Relaxed point defects in In3Sc3S2Se4 (P-3m1)

Each is one defect in a periodic cell, named by the atoms that it adds and removes. Nearby atoms may have rearranged, and its site needn't be the most stable one. Unless it was free, the lattice is the bulk crystal's, which may come from another functional.

One interstitial S atom (In21S15Sc21Se28, charge -3, atomic moments summing to 0.4 μB), relaxed in r2SCAN+rVV10:
85
Lattice="-7.6806 -6.6516 0 -9.6008 3.3258 0 -1.9202 3.3258 -22.6215" pbc="T T T"
In -9.416 -3.111 -22.477
In -11.085 0.396 -22.349
In -5.697 3.453 -22.241
S -14.86 2.392 -22.099
S -11.336 -2.195 -20.169
S -12.981 0.945 -20.17
S -17.284 1.056 -20.169
S -5.618 1.467 -20.175
S -9.426 1.164 -20.082
S -7.53 4.473 -20.1
S -11.331 4.464 -20.035
Sc -15.104 2.276 -19.497
Sc -17.126 -1.069 -18.768
Sc -13.267 -1.096 -18.779
Sc -9.441 -1.06 -18.789
Sc -11.342 2.233 -18.769
Sc -7.526 2.283 -18.767
Sc -3.676 2.278 -18.791
Se -7.427 -0.013 -17.409
Se -15.193 0.158 -17.432
Se -13.404 3.299 -17.441
Se -9.456 -3.277 -17.167
Se -11.369 0.017 -17.144
Se -9.463 3.369 -17.115
Se -5.617 3.356 -17.139
In -7.529 -2.168 -15.179
In -9.348 1.006 -15.162
In -5.651 1.041 -15.168
In -13.419 1.163 -15.176
In -15.276 -2.012 -15.145
In -11.577 4.402 -15.11
In -11.448 -2.19 -14.987
Se -17.335 -1.119 -12.867
Se -11.526 2.164 -12.871
Se -7.67 2.227 -12.871
Se -13.444 -1.115 -12.797
Se -9.605 -1.141 -12.79
Se -5.782 -1.129 -12.785
Se -3.873 2.205 -12.802
Sc -9.626 3.305 -11.354
Sc -9.634 -3.354 -11.284
Sc -15.404 -0.028 -11.301
Sc -11.536 -0.024 -11.288
Sc -7.703 0.001 -11.299
Sc -3.855 -0.031 -11.311
Sc -5.794 3.317 -11.291
Se -15.427 -2.247 -9.78
Se -7.718 -2.233 -9.756
Se -13.487 1.077 -9.781
Se -9.64 1.109 -9.779
Se -5.793 1.094 -9.773
Se -1.939 1.064 -9.795
Se -11.562 -2.246 -9.736
In -7.816 -4.48 -7.507
In -13.584 -1.159 -7.505
In -9.721 -1.15 -7.49
In -5.862 -1.136 -7.509
In -3.932 2.127 -7.491
In -11.676 2.169 -7.516
In -7.809 2.156 -7.507
Se -13.614 -3.421 -5.388
Se -5.955 -3.361 -5.375
Se -11.734 -0.07 -5.363
Se -9.838 3.248 -5.382
Se -9.799 -3.4 -5.332
Se -7.847 -0.069 -5.345
Se -4.02 -0.068 -5.296
Sc -15.601 -2.297 -3.84
Sc -11.741 -2.298 -3.753
Sc -9.829 1.03 -3.794
Sc -7.879 -2.286 -3.749
Sc -4.046 -2.284 -3.724
Sc -5.938 1.033 -3.73
Sc -2.145 1.043 -3.697
S -7.876 -4.512 -2.506
S -13.725 -1.215 -2.543
S -9.828 -1.178 -2.487
S -7.914 2.139 -2.521
S -11.745 -4.456 -2.374
S -5.964 -1.173 -2.394
S -2.126 -1.209 -2.412
In -13.726 -3.38 -0.181
In -5.862 -3.487 -0.146
In -10.736 0.41 -0.082
In -7.624 0.296 -0.007

One interstitial Se atom (In21S14Sc21Se29, charge -2), relaxed in r2SCAN+rVV10:
85
Lattice="-7.6806 -6.6516 0 -9.6008 3.3258 0 -1.9202 3.3258 -22.6215" pbc="T T T"
In -9.453 3.72 -22.602
In -9.473 -3.139 -22.305
In -11.299 0.128 -22.261
Se -14.869 2.557 -22.186
In -5.778 3.378 -22.222
S -11.353 -2.148 -20.204
S -13.036 0.995 -20.168
S -17.276 1.086 -20.223
S -9.448 1.215 -20.176
S -5.628 1.517 -20.131
S -11.347 4.529 -20.071
S -7.54 4.506 -20.094
Sc -15.137 2.338 -19.423
Sc -13.292 -1.052 -18.762
Sc -17.139 -1.025 -18.773
Sc -9.434 -1.01 -18.825
Sc -11.345 2.278 -18.797
Sc -7.555 2.323 -18.761
Sc -3.678 2.314 -18.768
Se -7.439 0.02 -17.436
Se -15.214 0.202 -17.429
Se -13.391 3.34 -17.426
Se -9.46 -3.221 -17.196
Se -11.359 0.063 -17.197
Se -9.482 3.399 -17.136
Se -5.63 3.397 -17.132
In -7.559 -2.126 -15.156
In -13.414 1.163 -15.159
In -15.293 -1.99 -15.122
In -9.381 1.028 -15.129
In -5.67 1.067 -15.146
In -11.559 4.443 -15.093
In -11.453 -2.155 -14.992
Se -17.327 -1.107 -12.859
Se -11.518 2.169 -12.888
Se -7.665 2.23 -12.878
Se -13.446 -1.118 -12.789
Se -9.605 -1.138 -12.782
Se -5.78 -1.136 -12.797
Se -3.871 2.218 -12.818
Sc -9.62 3.31 -11.356
Sc -9.63 -3.352 -11.278
Sc -15.401 -0.027 -11.289
Sc -11.537 -0.023 -11.283
Sc -7.698 -0.002 -11.302
Sc -3.855 -0.029 -11.328
Sc -5.791 3.316 -11.286
Se -15.42 -2.254 -9.763
Se -13.485 1.085 -9.78
Se -9.639 1.112 -9.788
Se -5.784 1.09 -9.784
Se -1.939 1.058 -9.809
Se -11.557 -2.252 -9.719
Se -7.715 -2.232 -9.745
In -7.811 -4.501 -7.523
In -13.572 -1.172 -7.509
In -9.703 -1.143 -7.505
In -5.861 -1.14 -7.508
In -7.795 2.104 -7.518
In -3.917 2.081 -7.492
In -11.679 2.156 -7.526
Se -13.6 -3.482 -5.397
Se -5.957 -3.385 -5.368
Se -9.828 3.196 -5.38
Se -9.78 -3.426 -5.327
Se -11.709 -0.102 -5.346
Se -7.834 -0.114 -5.284
Se -4.02 -0.117 -5.257
Sc -15.592 -2.345 -3.867
Sc -11.725 -2.334 -3.775
Sc -9.8 0.991 -3.776
Sc -7.875 -2.335 -3.722
Sc -4.033 -2.346 -3.718
Sc -5.932 0.992 -3.707
Sc -2.118 1.003 -3.714
S -13.723 -1.292 -2.575
S -7.859 -4.569 -2.498
S -7.884 2.123 -2.476
S -11.714 -4.493 -2.383
S -9.829 -1.222 -2.416
S -2.119 -1.242 -2.401
S -5.949 -1.259 -2.322
In -6.008 -3.463 -0.255
In -10.672 0.509 -0.263
In -13.441 -3.445 -0.245

One interstitial Se atom (In21S14Sc21Se29, charge -3, atomic moments summing to 0.4 μB), relaxed in r2SCAN+rVV10:
85
Lattice="-7.6806 -6.6516 0 -9.6008 3.3258 0 -1.9202 3.3258 -22.6215" pbc="T T T"
In -9.449 3.661 -22.583
In -9.411 -3.001 -22.483
In -11.151 0.491 -22.35
Se -14.856 2.511 -22.168
In -5.707 3.415 -22.199
S -11.355 -2.2 -20.155
S -13.027 0.953 -20.152
S -17.282 1.06 -20.16
S -9.446 1.166 -20.055
S -5.641 1.48 -20.105
S -7.548 4.46 -20.079
S -11.357 4.454 -20.017
Sc -15.129 2.294 -19.418
Sc -17.147 -1.067 -18.765
Sc -13.283 -1.096 -18.767
Sc -9.453 -1.065 -18.785
Sc -3.686 2.282 -18.761
Sc -11.371 2.23 -18.75
Sc -7.551 2.285 -18.721
Se -7.451 -0.019 -17.377
Se -15.215 0.153 -17.418
Se -13.413 3.302 -17.397
Se -9.464 -3.273 -17.158
Se -11.384 0.01 -17.142
Se -9.49 3.371 -17.099
Se -5.632 3.366 -17.109
In -7.535 -2.174 -15.17
In -13.431 1.149 -15.168
In -15.29 -2.012 -15.135
In -9.382 1.012 -15.137
In -5.67 1.05 -15.14
In -11.58 4.413 -15.092
In -11.447 -2.192 -14.984
Se -17.334 -1.127 -12.857
Se -11.53 2.159 -12.877
Se -7.667 2.218 -12.877
Se -13.443 -1.127 -12.796
Se -9.599 -1.148 -12.788
Se -5.785 -1.135 -12.789
Se -3.872 2.2 -12.801
Sc -9.623 3.292 -11.355
Sc -9.633 -3.359 -11.281
Sc -15.401 -0.033 -11.299
Sc -11.532 -0.033 -11.29
Sc -7.702 -0.005 -11.297
Sc -3.859 -0.038 -11.313
Sc -5.794 3.307 -11.289
Se -15.425 -2.254 -9.782
Se -7.713 -2.238 -9.753
Se -13.48 1.069 -9.785
Se -9.641 1.099 -9.78
Se -5.792 1.088 -9.773
Se -1.936 1.053 -9.805
Se -11.562 -2.254 -9.733
In -7.81 -4.493 -7.516
In -13.573 -1.171 -7.515
In -9.709 -1.161 -7.498
In -5.846 -1.141 -7.519
In -7.806 2.14 -7.516
In -3.918 2.105 -7.499
In -11.672 2.162 -7.523
Se -13.596 -3.446 -5.421
Se -5.943 -3.368 -5.402
Se -11.711 -0.082 -5.388
Se -7.827 -0.083 -5.354
Se -9.83 3.235 -5.401
Se -9.782 -3.418 -5.349
Se -4.004 -0.079 -5.297
Sc -15.583 -2.313 -3.877
Sc -11.722 -2.313 -3.781
Sc -7.868 -2.299 -3.769
Sc -9.81 1.021 -3.813
Sc -4.024 -2.307 -3.746
Sc -5.923 1.02 -3.739
Sc -2.128 1.029 -3.707
S -13.706 -1.247 -2.603
S -7.853 -4.526 -2.527
S -9.815 -1.189 -2.508
S -7.896 2.138 -2.542
S -11.732 -4.467 -2.384
S -5.942 -1.203 -2.417
S -2.105 -1.224 -2.426
In -13.711 -3.38 -0.251
In -6.01 -3.378 -0.137
In -10.591 0.519 -0.134

One interstitial Sc atom (In21S14Sc22Se28, charge +3), relaxed in r2SCAN+rVV10:
85
Lattice="-7.6806 -6.6516 0 -9.6008 3.3258 0 -1.9202 3.3258 -22.6215" pbc="T T T"
S -13.436 1.11 -20.435
S -9.595 1.098 -20.388
S -5.735 1.141 -20.382
S -7.707 4.46 -20.362
S -11.48 -2.237 -20.337
S -17.327 1.077 -20.341
S -11.523 4.502 -20.346
Sc -13.405 -1.1 -19.085
Sc -15.373 2.201 -19.107
Sc -7.678 2.24 -19.096
Sc -11.53 2.265 -19.104
Sc -9.6 -1.079 -19.015
Sc -3.849 2.22 -19.002
Sc -9.591 5.542 -18.99
Se -15.323 -0.004 -17.479
Se -11.522 0.073 -17.503
Se -7.658 0.054 -17.495
Se -13.474 3.304 -17.493
Se -9.58 3.297 -17.434
Se -5.795 3.325 -17.437
Se -9.599 -3.31 -17.198
In -11.96 -1.883 -15.623
In -7.226 -1.936 -15.646
In -11.57 3.888 -15.6
In -9.528 0.958 -15.004
In -5.676 1.172 -15.021
In -7.79 4.453 -15.043
In -13.467 1.078 -14.701
Sc -9.6 -3.328 -14.395
Se -7.671 2.205 -12.89
Se -9.61 -1.188 -12.802
Se -17.332 -1.088 -12.835
Se -13.474 -1.126 -12.791
Se -5.748 -1.105 -12.803
Se -11.504 2.175 -12.84
Se -3.8 2.244 -12.832
Sc -13.47 -3.322 -11.25
Sc -7.663 -0.001 -11.26
Sc -3.821 -0.029 -11.251
Sc -9.599 3.29 -11.281
Sc -15.361 0.01 -11.23
Sc -11.548 -0.027 -11.235
Sc -9.602 -3.337 -11.061
Se -15.387 -2.229 -9.766
Se -9.595 1.091 -9.787
Se -5.746 1.107 -9.776
Se -11.556 -2.229 -9.684
Se -7.666 -2.199 -9.69
Se -13.438 1.105 -9.719
Se -1.898 1.059 -9.712
In -7.655 -4.447 -7.371
In -13.467 -1.112 -7.371
In -9.602 -1.074 -7.369
In -5.752 -1.09 -7.374
In -11.502 2.193 -7.381
In -7.685 2.2 -7.432
In -3.846 2.181 -7.367
Se -13.449 -3.332 -5.187
Se -9.601 -3.322 -5.199
Se -5.759 -3.311 -5.17
Se -11.534 -0.003 -5.171
Se -7.681 -0.004 -5.162
Se -3.839 -0.014 -5.165
Se -9.601 3.317 -5.174
Sc -9.601 -5.537 -3.624
Sc -15.365 -2.215 -3.623
Sc -11.525 -2.221 -3.628
Sc -7.686 -2.222 -3.612
Sc -3.839 -2.221 -3.6
Sc -9.608 1.105 -3.609
Sc -5.765 1.108 -3.612
S -11.524 -4.424 -2.241
S -7.678 -4.431 -2.242
S -13.435 -1.113 -2.229
S -9.607 -1.118 -2.226
S -5.763 -1.107 -2.202
S -1.925 -1.096 -2.228
S -7.685 2.221 -2.237
In -13.465 -3.325 -0.091
In -9.595 -3.347 -0.085
In -5.765 -3.346 -0.103
In -11.515 0.024 -0.092
In -7.699 0.024 -0.099
In -3.826 0.023 -0.102
In -7.684 -6.638 -0.004

One interstitial Sc atom (In21S14Sc22Se28, charge +2, atomic moments summing to 0.5 μB), loosely relaxed in r2SCAN+rVV10:
85
Lattice="-7.6806 -6.6516 0 -9.6008 3.3258 0 -1.9202 3.3258 -22.6215" pbc="T T T"
In -9.594 -3.295 -22.584
S -13.449 1.16 -20.47
S -11.482 -2.168 -20.369
S -9.593 1.148 -20.402
S -5.778 1.185 -20.44
S -11.504 4.543 -20.354
S -7.73 4.507 -20.376
S -7.733 -2.2 -20.341
Sc -13.424 -1.037 -19.092
Sc -15.38 2.263 -19.114
Sc -11.535 2.289 -19.1
Sc -7.7 2.295 -19.074
Sc -3.876 2.27 -19.054
Sc -17.274 -1.05 -18.96
Sc -9.597 -1.028 -19
Se -13.497 3.381 -17.583
Se -15.318 0.077 -17.461
Se -11.52 0.089 -17.533
Se -7.657 0.094 -17.481
Se -5.782 3.391 -17.512
Se -9.618 3.372 -17.425
Se -9.623 -3.26 -17.237
In -7.225 -1.875 -15.562
In -12.11 -1.851 -15.479
In -11.701 3.736 -15.473
In -5.576 1.231 -15.066
In -15.433 -2.192 -15.045
In -9.579 1.006 -15.02
In -13.296 1.03 -14.914
Sc -9.644 -3.372 -14.488
Se -17.338 -1.143 -12.884
Se -7.658 2.163 -12.873
Se -9.627 -1.235 -12.839
Se -5.696 -1.169 -12.846
Se -3.785 2.189 -12.777
Se -13.458 -1.167 -12.701
Se -11.491 2.11 -12.727
Sc -7.635 -0.057 -11.302
Sc -9.584 3.247 -11.26
Sc -11.53 -0.081 -11.181
Sc -3.805 -0.079 -11.226
Sc -15.359 -0.034 -11.24
Sc -5.775 3.284 -11.219
Sc -9.596 -3.391 -11.104
Se -9.55 1.039 -9.765
Se -5.752 1.047 -9.762
Se -15.385 -2.265 -9.737
Se -7.662 -2.236 -9.726
Se -1.881 1.031 -9.681
Se -13.449 1.058 -9.682
Se -11.527 -2.286 -9.645
In -7.655 -4.442 -7.396
In -13.47 -1.14 -7.374
In -9.58 -1.11 -7.388
In -5.767 -1.116 -7.378
In -11.496 2.171 -7.385
In -7.673 2.182 -7.424
In -3.852 2.161 -7.374
Se -13.447 -3.341 -5.174
Se -9.606 -3.328 -5.195
Se -5.758 -3.322 -5.159
Se -11.53 -0.011 -5.173
Se -7.68 -0.002 -5.16
Se -3.843 -0.02 -5.173
Se -9.597 3.323 -5.189
Sc -9.602 -5.542 -3.632
Sc -15.365 -2.22 -3.618
Sc -11.527 -2.223 -3.624
Sc -7.685 -2.221 -3.617
Sc -3.838 -2.221 -3.603
Sc -9.605 1.112 -3.618
Sc -5.765 1.104 -3.609
S -7.686 -4.432 -2.256
S -11.521 -4.425 -2.245
S -13.434 -1.106 -2.226
S -9.608 -1.11 -2.244
S -5.762 -1.109 -2.204
S -1.923 -1.094 -2.239
S -7.685 2.217 -2.24
In -13.471 -3.314 -0.063
In -9.587 -3.319 -0.063
In -5.784 -3.332 -0.084
In -11.503 0.041 -0.081
In -7.706 0.041 -0.077
In -3.83 0.042 -0.093

One interstitial In atom (In22S14Sc21Se28, charge +3), relaxed in r2SCAN+rVV10:
85
Lattice="-7.6806 -6.6516 0 -9.6008 3.3258 0 -1.9202 3.3258 -22.6215" pbc="T T T"
S -7.686 4.481 -20.457
S -11.479 -2.231 -20.447
S -13.423 1.113 -20.395
S -9.614 1.113 -20.388
S -5.789 1.081 -20.45
S -11.525 4.422 -20.387
S -17.281 1.107 -20.303
Sc -13.35 -1.14 -19.128
Sc -9.644 -1.07 -19.086
Sc -15.297 2.238 -19.092
Sc -3.916 2.166 -19.124
Sc -7.692 2.32 -19.137
Sc -9.614 5.484 -19.091
Sc -11.516 2.219 -18.999
Se -5.767 3.331 -17.557
Se -15.246 -0.053 -17.451
Se -7.682 0.132 -17.457
Se -13.468 3.35 -17.456
Se -9.565 3.341 -17.462
Se -9.697 -3.398 -17.447
Se -11.523 -0.034 -17.449
In -7.676 -2.21 -16.426
In -11.654 -2.258 -15.094
In -13.308 1.138 -15.094
In -9.691 1.215 -15.122
In -5.713 1.238 -15.15
In -11.565 4.302 -15.088
In -7.593 4.322 -15.136
In -7.681 -2.228 -13.795
Se -17.275 -1.242 -12.758
Se -13.436 -1.076 -12.775
Se -9.716 -1.06 -12.771
Se -5.664 -1.037 -12.769
Se -7.716 2.202 -12.765
Se -3.811 2.188 -12.764
Se -11.515 2.209 -12.666
Sc -13.445 -3.33 -11.243
Sc -9.657 -3.352 -11.144
Sc -15.314 -0.04 -11.148
Sc -11.605 0.031 -11.106
Sc -3.763 0.045 -11.107
Sc -7.672 0.063 -11.148
Sc -9.589 3.225 -11.101
Se -7.677 -2.216 -9.757
Se -15.347 -2.227 -9.673
Se -11.537 -2.225 -9.67
Se -5.756 1.12 -9.676
Se -13.476 1.122 -9.607
Se -9.6 1.062 -9.602
Se -1.887 1.128 -9.604
In -11.543 -4.432 -7.342
In -7.647 -4.397 -7.34
In -9.578 -1.164 -7.337
In -13.445 -1.137 -7.334
In -5.801 -1.105 -7.335
In -11.522 2.216 -7.287
In -7.658 2.224 -7.333
Se -11.517 -0.012 -5.164
Se -9.6 3.334 -5.16
Se -13.445 -3.332 -5.125
Se -9.609 -3.342 -5.145
Se -5.755 -3.327 -5.141
Se -7.684 -0.003 -5.145
Se -3.856 -0.005 -5.149
Sc -9.608 -5.545 -3.595
Sc -15.362 -2.218 -3.586
Sc -11.523 -2.222 -3.59
Sc -7.687 -2.227 -3.595
Sc -3.838 -2.225 -3.598
Sc -9.599 1.11 -3.606
Sc -5.77 1.103 -3.581
S -11.527 -4.436 -2.197
S -7.692 -4.439 -2.216
S -13.435 -1.097 -2.213
S -9.602 -1.105 -2.233
S -5.76 -1.119 -2.204
S -1.914 -1.107 -2.22
S -7.685 2.213 -2.212
In -3.839 -0.004 -0.163
In -5.785 -3.357 -0.077
In -13.466 -3.283 -0.054
In -9.594 -3.301 -0.074
In -11.502 -0.008 -0.075
In -7.712 -0.01 -0.075
In -9.571 3.32 -0.07

One interstitial In atom (In22S14Sc21Se28, charge +1), relaxed in r2SCAN+rVV10:
85
Lattice="-7.6806 -6.6516 0 -9.6008 3.3258 0 -1.9202 3.3258 -22.6215" pbc="T T T"
S -9.531 1.356 -20.554
S -11.552 -2.003 -20.535
S -7.606 -2.001 -20.505
S -13.456 1.294 -20.498
S -5.747 1.299 -20.457
S -11.492 4.658 -20.544
S -7.641 4.639 -20.439
Sc -9.577 -0.856 -19.228
Sc -11.499 2.447 -19.235
Sc -3.826 2.447 -19.17
Sc -17.244 -0.868 -19.139
Sc -13.417 -0.883 -19.099
Sc -15.34 2.408 -19.079
Sc -7.64 2.431 -19.109
Se -9.595 -3.04 -17.713
Se -11.471 0.255 -17.683
Se -7.677 0.236 -17.562
Se -13.395 3.573 -17.603
Se -9.573 3.569 -17.632
Se -5.693 3.562 -17.489
Se -15.358 0.231 -17.442
In -11.534 -1.817 -15.663
In -7.709 -1.927 -15.646
In -11.433 3.191 -15.639
In -5.642 1.202 -15.202
In -7.803 4.395 -14.981
In -9.664 0.796 -14.682
In -13.372 0.894 -14.712
In -9.708 -4.053 -14.616
Se -5.747 -1.287 -12.857
Se -7.752 2.044 -12.82
Se -17.328 -1.293 -12.693
Se -13.453 -1.289 -12.737
Se -3.876 2.034 -12.658
Se -9.652 -1.323 -12.628
Se -11.533 1.989 -12.584
Sc -7.7 -0.175 -11.231
Sc -3.876 -0.182 -11.161
Sc -15.378 -0.139 -11.227
Sc -5.808 3.172 -11.195
Sc -9.624 -3.501 -11.06
Sc -11.542 -0.201 -11.089
Sc -9.624 3.153 -11.139
Se -15.383 -2.353 -9.684
Se -7.667 -2.344 -9.653
Se -5.809 0.959 -9.708
Se -11.586 -2.407 -9.588
Se -13.502 0.948 -9.634
Se -9.574 0.946 -9.619
Se -1.945 0.931 -9.585
In -7.673 -4.497 -7.386
In -13.474 -1.188 -7.362
In -9.609 -1.192 -7.372
In -5.764 -1.156 -7.393
In -11.536 2.112 -7.364
In -3.893 2.104 -7.361
In -7.654 2.161 -7.408
Se -13.432 -3.328 -5.157
Se -9.618 -3.341 -5.184
Se -5.759 -3.316 -5.182
Se -11.53 -0.017 -5.16
Se -7.688 0.011 -5.197
Se -3.837 -0.013 -5.154
Se -9.605 3.324 -5.203
Sc -9.6 -5.537 -3.628
Sc -15.364 -2.202 -3.642
Sc -11.519 -2.212 -3.609
Sc -7.687 -2.194 -3.647
Sc -3.841 -2.213 -3.613
Sc -9.605 1.128 -3.638
Sc -5.764 1.116 -3.625
S -7.68 -4.394 -2.279
S -9.588 -1.068 -2.256
S -5.775 -1.09 -2.271
S -7.692 2.252 -2.281
S -11.511 -4.42 -2.244
S -13.446 -1.093 -2.25
S -1.908 -1.08 -2.239
In -7.646 -6.523 -0.134
In -9.591 -3.208 -0.121
In -5.725 -3.204 -0.099
In -11.528 0.11 -0.092
In -7.626 0.146 -0.106
In -3.858 0.111 -0.056
In -13.428 -3.22 -0.049

One interstitial In atom (In22S14Sc21Se28, charge +2, atomic moments summing to 0.4 μB), relaxed in r2SCAN+rVV10:
85
Lattice="-7.6806 -6.6516 0 -9.6008 3.3258 0 -1.9202 3.3258 -22.6215" pbc="T T T"
S -11.483 -2.187 -20.51
S -5.797 1.137 -20.499
S -13.429 1.159 -20.464
S -7.697 4.516 -20.483
S -17.276 1.143 -20.362
S -9.591 1.172 -20.449
S -11.509 4.479 -20.436
Sc -13.355 -1.087 -19.174
Sc -3.909 2.219 -19.17
Sc -9.635 -1.015 -19.142
Sc -15.307 2.29 -19.14
Sc -11.51 2.271 -19.057
Sc -7.695 2.366 -19.144
Sc -9.612 5.539 -19.102
Se -11.518 0.029 -17.565
Se -13.461 3.397 -17.556
Se -5.754 3.384 -17.608
Se -9.693 -3.309 -17.512
Se -15.25 0.016 -17.505
Se -7.679 0.173 -17.5
Se -9.574 3.39 -17.475
In -7.67 -2.152 -16.43
In -11.739 -2.169 -15.114
In -13.24 1.088 -15.102
In -9.764 1.212 -15.096
In -5.586 1.199 -15.099
In -7.51 4.322 -15.145
In -11.701 4.35 -15.12
In -7.689 -2.29 -13.795
Se -17.279 -1.284 -12.711
Se -9.707 -1.135 -12.708
Se -5.673 -1.134 -12.694
Se -7.705 2.146 -12.741
Se -3.818 2.137 -12.665
Se -13.446 -1.143 -12.65
Se -11.522 2.151 -12.616
Sc -5.768 3.265 -11.181
Sc -9.652 -3.406 -11.094
Sc -15.324 -0.095 -11.086
Sc -11.6 -0.027 -11.061
Sc -7.67 0.002 -11.127
Sc -3.769 -0.014 -11.068
Sc -9.584 3.177 -11.091
Se -7.687 -2.256 -9.693
Se -15.366 -2.288 -9.613
Se -11.533 -2.274 -9.602
Se -9.59 1.026 -9.58
Se -5.764 1.06 -9.63
Se -1.881 1.069 -9.565
Se -13.471 1.076 -9.55
In -7.65 -4.415 -7.342
In -13.451 -1.151 -7.327
In -9.581 -1.166 -7.336
In -5.806 -1.118 -7.336
In -11.513 2.196 -7.288
In -7.662 2.194 -7.336
In -3.86 2.191 -7.338
Se -9.61 -3.339 -5.152
Se -11.521 -0.011 -5.158
Se -9.598 3.332 -5.161
Se -13.443 -3.337 -5.131
Se -5.755 -3.326 -5.137
Se -7.685 -0.006 -5.136
Se -3.853 -0.012 -5.147
Sc -9.607 -5.543 -3.601
Sc -15.36 -2.216 -3.592
Sc -11.524 -2.22 -3.594
Sc -7.687 -2.225 -3.595
Sc -3.839 -2.223 -3.592
Sc -9.6 1.113 -3.604
Sc -5.769 1.102 -3.584
S -11.523 -4.43 -2.21
S -7.691 -4.437 -2.228
S -13.433 -1.097 -2.216
S -9.605 -1.101 -2.237
S -5.762 -1.116 -2.205
S -1.915 -1.097 -2.223
S -7.683 2.219 -2.226
In -17.24 -3.314 -0.069
In -13.467 -3.274 -0.056
In -9.59 -3.285 -0.088
In -5.783 -3.339 -0.072
In -11.5 0.017 -0.081
In -7.709 0.017 -0.069
In -3.845 0.02 -0.15

S in place of one Sc atom (In21S15Sc20Se28, charge +1), relaxed in r2SCAN+rVV10:
84
Lattice="-7.6806 -6.6516 0 -9.6008 3.3258 0 -1.9202 3.3258 -22.6215" pbc="T T T"
In -9.602 -3.322 -22.615
In -9.615 3.317 -22.616
S -11.516 -2.22 -20.359
S -17.289 1.099 -20.356
S -13.443 1.11 -20.389
S -9.595 1.1 -20.365
S -5.768 1.113 -20.381
S -11.521 4.434 -20.353
S -7.696 4.421 -20.368
Sc -13.447 -1.102 -19.006
Sc -9.596 -1.111 -18.977
Sc -15.361 2.219 -19.007
Sc -11.523 2.21 -18.997
Sc -7.682 2.211 -18.989
Sc -3.844 2.221 -18.982
Sc -9.605 5.536 -18.974
Se -9.607 -3.326 -17.408
Se -15.356 0.001 -17.44
Se -11.527 -0.001 -17.439
Se -7.649 0.012 -17.393
Se -13.448 3.319 -17.445
Se -9.606 3.295 -17.389
Se -5.789 3.343 -17.407
In -11.547 -2.216 -15.154
In -7.675 -2.212 -15.161
In -15.482 -2.146 -15.161
In -9.616 0.97 -15.197
In -13.446 1.103 -15.176
In -5.642 1.176 -15.15
In -11.551 4.428 -15.149
Se -5.748 -1.087 -12.865
Se -11.511 2.195 -12.857
Se -7.662 2.215 -12.909
Se -9.621 -1.217 -12.793
Se -17.375 -1.052 -12.818
Se -13.464 -1.101 -12.849
Se -3.751 2.267 -12.805
S -9.608 -3.323 -11.312
Sc -15.36 -0.005 -11.316
Sc -11.529 0.016 -11.302
Sc -7.68 0.015 -11.326
Sc -3.843 -0.016 -11.302
Sc -9.598 3.318 -11.327
Sc -5.775 3.326 -11.315
Se -11.429 -2.276 -9.82
Se -7.776 -2.262 -9.823
Se -15.342 -2.225 -9.777
Se -9.611 1.134 -9.774
Se -5.779 1.085 -9.765
Se -1.905 1.212 -9.829
Se -13.47 1.106 -9.721
In -7.657 -4.435 -7.482
In -5.882 -1.174 -7.48
In -9.577 -1.097 -7.474
In -7.676 2.222 -7.454
In -3.848 2.209 -7.466
In -13.32 -1.181 -7.438
In -11.507 2.352 -7.449
Se -13.448 -3.331 -5.186
Se -9.596 -3.328 -5.22
Se -5.731 -3.344 -5.225
Se -11.519 0.029 -5.238
Se -7.674 0.009 -5.187
Se -3.874 -0.014 -5.236
Se -9.594 3.326 -5.192
Sc -9.608 -5.545 -3.653
Sc -11.517 -2.21 -3.651
Sc -15.358 -2.222 -3.623
Sc -7.677 -2.219 -3.648
Sc -3.839 -2.214 -3.638
Sc -9.6 1.115 -3.633
Sc -5.761 1.103 -3.62
S -11.513 -4.425 -2.272
S -7.689 -4.43 -2.274
S -13.427 -1.096 -2.256
S -9.6 -1.11 -2.274
S -1.926 -1.103 -2.263
S -5.754 -1.118 -2.248
S -7.682 2.215 -2.244
In -13.442 -3.328 -0.002
In -9.598 -3.329 -0.016
In -5.77 -3.334 0.001
In -11.507 0.009 -0.013
In -3.834 0.006 -0.003
